Relaxed point defects in BaGaGe (P-6m2)

Each is one defect in a periodic cell, named by the atoms that it adds and removes. Nearby atoms may have rearranged, and its site needn't be the most stable one. Unless it was free, the lattice is the bulk crystal's, which may come from another functional.

One Ba vacancy (Ba17Ga18Ge18), relaxed in r2SCAN:
53
Lattice="0 0 10.2714 12.9668 0 0 -6.4834 11.2296 0" pbc="T T T"
Ba 4.232 0.002 0
Ba 8.735 0.002 0
Ba 2.118 3.664 0
Ba 6.483 3.743 0
Ba 10.849 3.664 0
Ba 0 7.486 0
Ba 4.369 7.564 0
Ba 8.597 7.564 0
Ge 2.148 1.24 2.443
Ge 6.483 1.245 2.372
Ge 10.819 1.24 2.443
Ge 0 4.984 2.367
Ge 4.32 4.992 2.372
Ge 8.647 4.992 2.372
Ge -2.167 8.738 2.367
Ge 2.167 8.738 2.367
Ge 6.483 8.75 2.443
Ga 0 2.489 2.838
Ga 4.314 2.491 2.759
Ga 8.653 2.491 2.759
Ga -2.163 6.238 2.795
Ga 2.163 6.238 2.795
Ga 6.483 6.248 2.759
Ga -4.328 9.985 2.838
Ga 0 9.984 2.795
Ga 4.328 9.985 2.838
Ba 0 0 5.136
Ba 4.348 0.016 5.136
Ba 8.619 0.016 5.136
Ba 6.483 3.743 5.136
Ba 2.188 3.757 5.136
Ba 10.779 3.757 5.136
Ba 0 7.486 5.136
Ba 4.323 7.456 5.136
Ba 8.644 7.456 5.136
Ga 0 2.489 7.433
Ga -4.328 9.985 7.433
Ga 4.328 9.985 7.433
Ga 4.314 2.491 7.512
Ga 8.653 2.491 7.512
Ga -2.163 6.238 7.476
Ga 2.163 6.238 7.476
Ga 6.483 6.248 7.512
Ga 0 9.984 7.476
Ge 2.148 1.24 7.829
Ge 10.819 1.24 7.829
Ge 6.483 8.75 7.829
Ge 6.483 1.245 7.899
Ge 0 4.984 7.905
Ge 4.32 4.992 7.899
Ge 8.647 4.992 7.899
Ge -2.167 8.738 7.905
Ge 2.167 8.738 7.905

One Ga vacancy (Ba18Ga17Ge18), relaxed in r2SCAN:
53
Lattice="0 0 10.2714 12.9668 0 0 -6.4834 11.2296 0" pbc="T T T"
Ba 6.483 3.751 0.011
Ba 0 7.489 0.022
Ba 4.329 7.483 0.011
Ba 8.638 7.483 0.011
Ba -2.159 11.228 0.022
Ba 2.159 11.228 0.022
Ba 0 0.064 0.093
Ba -2.106 3.711 0.093
Ba 2.106 3.711 0.093
Ge 2.112 1.276 2.568
Ge 6.483 1.274 2.568
Ge 10.854 1.276 2.568
Ga 4.304 2.439 2.568
Ga 8.663 2.439 2.568
Ge 0 4.935 2.568
Ge 4.302 4.979 2.568
Ge 8.665 4.979 2.568
Ga 6.483 6.239 2.568
Ga -2.103 6.251 2.568
Ga 2.103 6.251 2.568
Ge -2.184 8.721 2.568
Ge 2.184 8.721 2.568
Ge 6.483 8.758 2.568
Ga -4.283 10.026 2.568
Ga 0 9.982 2.568
Ga 4.283 10.026 2.568
Ba 0 0.064 5.043
Ba -2.106 3.711 5.043
Ba 2.106 3.711 5.043
Ba 6.483 3.751 5.125
Ba 0 7.489 5.114
Ba 4.329 7.483 5.125
Ba 8.638 7.483 5.125
Ba -2.159 11.228 5.114
Ba 2.159 11.228 5.114
Ge 2.157 1.25 7.704
Ge 10.81 1.25 7.704
Ge 6.483 1.255 7.704
Ga 0 2.495 7.704
Ga 4.31 2.499 7.704
Ga 8.657 2.499 7.704
Ge 0 4.987 7.704
Ge 4.313 4.985 7.704
Ge 8.654 4.985 7.704
Ga -2.158 6.226 7.704
Ga 2.158 6.226 7.704
Ga 6.483 6.239 7.704
Ge -2.167 8.731 7.704
Ge 2.167 8.731 7.704
Ge 6.483 8.745 7.704
Ga -4.332 9.991 7.704
Ga 0 9.982 7.704
Ga 4.332 9.991 7.704

One Ge vacancy (Ba18Ga18Ge17), relaxed in r2SCAN:
53
Lattice="0 0 10.2714 12.9668 0 0 -6.4834 11.2296 0" pbc="T T T"
Ba 8.645 0.001 0.015
Ba -2.153 3.738 0.031
Ba 6.475 3.738 0.031
Ba -4.322 7.496 0.031
Ba -0.001 7.486 0.015
Ba 4.324 7.486 0.015
Ba 0.016 0.009 0.066
Ba 4.307 0.009 0.066
Ba 2.161 3.725 0.066
Ge 6.462 1.278 2.568
Ge 10.827 1.278 2.568
Ga 0.133 2.419 2.568
Ga 4.19 2.419 2.568
Ga 8.645 2.455 2.568
Ge -0.016 4.957 2.568
Ge 4.338 4.957 2.568
Ge 8.645 4.991 2.568
Ga 2.161 6.234 2.568
Ga -2.126 6.259 2.568
Ga 6.448 6.259 2.568
Ge -2.198 8.737 2.568
Ge 2.161 8.734 2.568
Ge 6.521 8.737 2.568
Ga -0.004 9.984 2.568
Ga 4.326 9.984 2.568
Ga -4.322 10.135 2.568
Ba 0.016 0.009 5.07
Ba 4.307 0.009 5.07
Ba 8.645 0.001 5.12
Ba -2.153 3.738 5.105
Ba 2.161 3.725 5.07
Ba 6.475 3.738 5.105
Ba -4.322 7.496 5.105
Ba -0.001 7.486 5.12
Ba 4.324 7.486 5.12
Ge 2.161 1.248 7.704
Ge 6.478 1.248 7.704
Ge 10.812 1.248 7.704
Ga 0.003 2.494 7.704
Ga 4.32 2.494 7.704
Ga 8.645 2.496 7.704
Ge 0.003 4.986 7.704
Ge 4.32 4.986 7.704
Ge 8.645 4.991 7.704
Ga -2.161 6.239 7.704
Ga 2.161 6.23 7.704
Ga 6.484 6.239 7.704
Ge -2.164 8.739 7.704
Ge 2.161 8.734 7.704
Ge 6.487 8.739 7.704
Ga -4.322 9.985 7.704
Ga -0.008 9.986 7.704
Ga 4.33 9.986 7.704
